Relaxed surfaces of Al3Fe7 (R-3m)

Miller indices refer to the conventional cell with roughly a = 4.1 Å, c = 25.0 Å. A slab's termination, or an adsorbate's site, needn't be the most stable one. Unless it was free, the lattice is the bulk crystal's, which may come from another functional.

A (0001) slab (12 Al and 28 Fe atoms, net moment 69.9 μB), relaxed in r2SCAN:
40
Lattice="4.1016 0 0 0 7.1042 0 0 0 30.9252" pbc="T T F"
Fe 0 6.959 7.433
Al 2.051 5.445 7.695
Al 0 2.384 7.989
Fe 2.051 0.888 8.635
Fe 0 4.777 8.817
Fe 2.051 3.398 9.476
Fe 0 7.061 9.792
Fe 2.051 5.795 10.326
Fe 0 2.349 10.473
Al 2.051 1.077 11.217
Al 0 4.714 11.326
Fe 2.051 3.472 11.989
Fe 0 7.075 12.192
Fe 2.051 5.857 12.912
Fe 0 2.347 12.971
Fe 2.051 1.115 13.737
Fe 0 4.756 13.851
Al 2.051 3.49 14.475
Al 0 0.034 14.644
Fe 2.051 5.866 15.391
Fe 0 2.422 15.534
Al 2.051 1.151 16.282
Al 0 4.798 16.45
Fe 2.051 3.532 17.074
Fe 0 0.07 17.188
Fe 0 2.431 18.013
Fe 2.051 5.941 17.954
Fe 2.051 1.214 18.734
Fe 0 4.817 18.936
Al 2.051 3.575 19.599
Al 0 0.107 19.709
Fe 2.051 5.939 20.452
Fe 0 2.493 20.599
Fe 2.051 1.227 21.133
Fe 0 4.89 21.45
Fe 2.051 3.511 22.108
Fe 0 0.296 22.291
Al 2.051 5.904 22.936
Al 0 2.844 23.23
Fe 2.051 1.329 23.493

A (0001) slab with N added as an adsorbate (24 Al, 56 Fe and 1 N atoms, net moment 139.8 μB), relaxed in r2SCAN with the first 42 atoms held:
81
Lattice="4.1016 7.1042 0 -4.1016 7.1042 0 0 0 30.9252" pbc="T T F"
Fe 0 6.959 6.183
Fe 0 14.063 6.183
Al -2.051 5.445 6.445
Al 2.051 5.445 6.445
Al 0 2.384 6.739
Al 0 9.489 6.739
Fe -2.051 7.993 7.385
Fe 2.051 7.993 7.385
Fe 0 4.777 7.567
Fe 0 11.882 7.567
Fe -2.051 10.503 8.226
Fe 2.051 10.503 8.226
Fe 0 7.061 8.542
Fe 0 14.165 8.542
Fe -2.051 5.795 9.076
Fe 2.051 5.795 9.076
Fe 0 2.349 9.223
Fe 0 9.453 9.223
Al -2.051 8.181 9.967
Al 2.051 8.181 9.967
Al 0 4.714 10.076
Al 0 11.818 10.076
Fe -2.051 10.576 10.739
Fe 2.051 10.576 10.739
Fe 0 7.075 10.942
Fe 0 14.179 10.942
Fe 0 2.347 11.721
Fe -2.051 5.857 11.662
Fe 2.051 5.857 11.662
Fe 0 9.451 11.721
Fe -2.051 8.219 12.487
Fe 2.051 8.219 12.487
Fe 0 4.756 12.601
Fe 0 11.861 12.601
Al -2.051 10.594 13.225
Al 2.051 10.594 13.225
Al 0 0.034 13.394
Al 0 7.138 13.394
Fe -2.051 5.866 14.141
Fe 2.051 5.866 14.141
Fe 0 2.422 14.284
Fe 0 9.526 14.284
Al -2.055 8.254 15.051
Al 2.058 8.254 15.055
Al 0.011 4.809 15.187
Al 0.01 11.916 15.197
Fe -2.031 3.544 15.801
Fe -2.029 10.648 15.796
Fe 0.006 7.189 15.945
Fe 0.008 0.073 15.977
Fe -2.029 5.962 16.699
Fe 2.052 5.968 16.686
Fe 0.028 2.457 16.771
Fe 0.027 9.558 16.765
Fe -2.02 8.332 17.515
Fe 2.096 8.34 17.521
Fe 0.024 4.863 17.662
Fe 0.011 11.986 17.694
Al -2.023 3.613 18.308
Al 2.073 3.598 18.299
Al 0.051 0.182 18.542
Al 0.048 7.265 18.489
Fe -2.006 5.995 19.174
Fe 2.122 5.986 19.154
Fe 0.035 9.673 19.347
Fe 0.032 2.579 19.364
Fe -2 8.38 19.939
Fe 2.09 8.381 19.945
Fe 0.059 4.986 20.138
Fe 0.072 12.097 20.238
Fe -2.025 3.617 20.813
Fe -1.938 10.722 20.8
Fe 0.058 0.316 21.137
Fe 0.049 7.524 21.059
Al -1.923 6.015 21.629
Al 2.042 6.022 21.613
Al 0.073 3.231 21.973
Al 0.067 9.912 21.967
Fe -2.149 8.541 22.318
Fe 2.28 8.549 22.32
N 0.065 1.496 22.674

A (0001) slab with O added as an adsorbate (24 Al, 56 Fe and 1 O atoms, net moment 140.1 μB), relaxed in r2SCAN with the first 42 atoms held:
81
Lattice="4.1016 7.1042 0 -4.1016 7.1042 0 0 0 30.9252" pbc="T T F"
Fe 0 6.959 6.183
Fe 0 14.063 6.183
Al -2.051 5.445 6.445
Al 2.051 5.445 6.445
Al 0 2.384 6.739
Al 0 9.489 6.739
Fe -2.051 7.993 7.385
Fe 2.051 7.993 7.385
Fe 0 4.777 7.567
Fe 0 11.882 7.567
Fe -2.051 10.503 8.226
Fe 2.051 10.503 8.226
Fe 0 7.061 8.542
Fe 0 14.165 8.542
Fe -2.051 5.795 9.076
Fe 2.051 5.795 9.076
Fe 0 2.349 9.223
Fe 0 9.453 9.223
Al -2.051 8.181 9.967
Al 2.051 8.181 9.967
Al 0 4.714 10.076
Al 0 11.818 10.076
Fe -2.051 10.576 10.739
Fe 2.051 10.576 10.739
Fe 0 7.075 10.942
Fe 0 14.179 10.942
Fe 0 2.347 11.721
Fe -2.051 5.857 11.662
Fe 2.051 5.857 11.662
Fe 0 9.451 11.721
Fe -2.051 8.219 12.487
Fe 2.051 8.219 12.487
Fe 0 4.756 12.601
Fe 0 11.861 12.601
Al -2.051 10.594 13.225
Al 2.051 10.594 13.225
Al 0 0.034 13.394
Al 0 7.138 13.394
Fe -2.051 5.866 14.141
Fe 2.051 5.866 14.141
Fe 0 2.422 14.284
Fe 0 9.526 14.284
Al -2.052 8.254 15.049
Al 2.053 8.254 15.049
Al 0.001 4.803 15.185
Al 0 11.914 15.199
Fe -2.047 10.643 15.808
Fe 2.049 10.643 15.808
Fe 0 0.075 15.962
Fe 0 7.18 15.95
Fe -2.049 5.954 16.699
Fe 2.05 5.954 16.699
Fe 0.001 2.447 16.765
Fe 0.001 9.549 16.767
Fe -2.053 8.325 17.511
Fe 2.056 8.325 17.51
Fe 0.001 4.85 17.653
Fe 0.001 11.951 17.693
Al -2.041 3.594 18.319
Al 2.044 3.593 18.319
Al 0.002 0.147 18.513
Al 0.002 7.246 18.493
Fe -2.059 5.97 19.177
Fe 2.063 5.969 19.177
Fe 0.002 2.538 19.349
Fe 0.002 9.651 19.369
Fe -2.063 8.358 19.931
Fe 2.067 8.358 19.93
Fe 0.002 4.942 20.117
Fe 0.002 12.078 20.24
Fe -2 10.669 20.822
Fe 2.003 10.668 20.822
Fe 0.002 0.283 21.114
Fe 0.002 7.522 21.067
Al -1.958 5.946 21.642
Al 1.962 5.947 21.641
Al 0.002 3.144 21.925
Al 0.001 9.946 22.014
Fe -2.133 8.487 22.312
Fe 2.136 8.488 22.311
O 0.001 1.541 22.759

A (0001) slab with O added as an adsorbate (24 Al, 56 Fe and 1 O atoms, net moment 140.1 μB), relaxed in r2SCAN with the first 42 atoms held:
81
Lattice="4.1016 7.1042 0 -4.1016 7.1042 0 0 0 30.9252" pbc="T T F"
Fe 0 6.959 6.183
Fe 0 14.063 6.183
Al -2.051 5.445 6.445
Al 2.051 5.445 6.445
Al 0 2.384 6.739
Al 0 9.489 6.739
Fe -2.051 7.993 7.385
Fe 2.051 7.993 7.385
Fe 0 4.777 7.567
Fe 0 11.882 7.567
Fe -2.051 10.503 8.226
Fe 2.051 10.503 8.226
Fe 0 7.061 8.542
Fe 0 14.165 8.542
Fe -2.051 5.795 9.076
Fe 2.051 5.795 9.076
Fe 0 2.349 9.223
Fe 0 9.453 9.223
Al -2.051 8.181 9.967
Al 2.051 8.181 9.967
Al 0 4.714 10.076
Al 0 11.818 10.076
Fe -2.051 10.576 10.739
Fe 2.051 10.576 10.739
Fe 0 7.075 10.942
Fe 0 14.179 10.942
Fe 0 2.347 11.721
Fe -2.051 5.857 11.662
Fe 2.051 5.857 11.662
Fe 0 9.451 11.721
Fe -2.051 8.219 12.487
Fe 2.051 8.219 12.487
Fe 0 4.756 12.601
Fe 0 11.861 12.601
Al -2.051 10.594 13.225
Al 2.051 10.594 13.225
Al 0 0.034 13.394
Al 0 7.138 13.394
Fe -2.051 5.866 14.141
Fe 2.051 5.866 14.141
Fe 0 2.422 14.284
Fe 0 9.526 14.284
Al -2.05 8.255 15.047
Al 2.048 8.258 15.051
Al -0.004 4.807 15.183
Al -0.004 11.911 15.191
Fe 2.041 3.545 15.815
Fe 2.044 10.648 15.818
Fe -0.005 0.077 15.939
Fe 0.001 7.173 15.969
Fe -2.06 5.948 16.705
Fe 2.056 5.947 16.726
Fe -0.007 2.436 16.763
Fe -0.009 9.542 16.754
Fe -2.046 8.323 17.509
Fe 2.027 8.322 17.512
Fe -0.009 4.841 17.647
Fe 0.001 11.92 17.67
Al -2.038 3.584 18.345
Al 2.025 3.615 18.334
Al -0.015 0.101 18.457
Al -0.001 7.208 18.546
Fe -2.066 5.937 19.202
Fe 2.042 5.967 19.283
Fe -0.017 9.635 19.276
Fe 0.008 2.469 19.361
Fe -2.015 8.299 19.903
Fe 2.005 8.369 19.921
Fe -0.02 4.864 20.125
Fe -0.015 12.006 20.16
Fe -2.097 10.556 20.823
Fe -2.032 3.537 20.858
Fe -0.016 0.361 21
Fe 0.003 7.28 21.246
Al -2.193 5.901 21.687
Al 2.153 5.676 21.759
Al -0.012 9.947 21.861
Al -0.016 2.91 22.021
Fe -2.095 8.453 22.239
Fe 2.057 8.469 22.308
O 1.23 6.813 22.734

A (0001) slab (24 Al and 56 Fe atoms, net moment 140 μB), relaxed in r2SCAN with the first 42 atoms held:
80
Lattice="4.1016 7.1042 0 -4.1016 7.1042 0 0 0 30.9252" pbc="T T F"
Fe 0 6.959 6.183
Fe 0 14.063 6.183
Al -2.051 5.445 6.445
Al 2.051 5.445 6.445
Al 0 2.384 6.739
Al 0 9.489 6.739
Fe -2.051 7.993 7.385
Fe 2.051 7.993 7.385
Fe 0 4.777 7.567
Fe 0 11.882 7.567
Fe -2.051 10.503 8.226
Fe 2.051 10.503 8.226
Fe 0 7.061 8.542
Fe 0 14.165 8.542
Fe -2.051 5.795 9.076
Fe 2.051 5.795 9.076
Fe 0 2.349 9.223
Fe 0 9.453 9.223
Al -2.051 8.181 9.967
Al 2.051 8.181 9.967
Al 0 4.714 10.076
Al 0 11.818 10.076
Fe -2.051 10.576 10.739
Fe 2.051 10.576 10.739
Fe 0 7.075 10.942
Fe 0 14.179 10.942
Fe 0 2.347 11.721
Fe -2.051 5.857 11.662
Fe 2.051 5.857 11.662
Fe 0 9.451 11.721
Fe -2.051 8.219 12.487
Fe 2.051 8.219 12.487
Fe 0 4.756 12.601
Fe 0 11.861 12.601
Al -2.051 10.594 13.225
Al 2.051 10.594 13.225
Al 0 0.034 13.394
Al 0 7.138 13.394
Fe -2.051 5.866 14.141
Fe 2.051 5.866 14.141
Fe 0 2.422 14.284
Fe 0 9.526 14.284
Al -2.052 8.26 15.037
Al 2.052 8.26 15.037
Al 0 4.805 15.201
Al 0 11.91 15.2
Fe -2.05 10.648 15.821
Fe 2.051 10.648 15.822
Fe 0 0.079 15.943
Fe 0 7.185 15.942
Fe -2.05 5.958 16.706
Fe 2.051 5.958 16.706
Fe 0.001 2.449 16.763
Fe 0.001 9.553 16.763
Fe -2.05 8.337 17.49
Fe 2.052 8.337 17.49
Fe 0.001 4.841 17.685
Fe 0.001 11.945 17.686
Al -2.05 3.599 18.346
Al 2.051 3.599 18.346
Al 0.001 0.137 18.472
Al 0.001 7.241 18.472
Fe -2.05 5.969 19.206
Fe 2.053 5.969 19.206
Fe 0.001 2.525 19.349
Fe 0.001 9.63 19.353
Fe -2.051 8.364 19.891
Fe 2.053 8.364 19.891
Fe 0.001 4.927 20.203
Fe 0.001 12.033 20.203
Fe -2.049 3.553 20.858
Fe 2.052 3.553 20.858
Fe 0.001 0.331 21.051
Fe 0.001 7.436 21.05
Al -2.048 5.946 21.69
Al 2.051 5.946 21.69
Al 0.001 2.878 21.98
Al 0.001 9.982 21.982
Fe -2.049 8.474 22.25
Fe 2.051 8.474 22.249
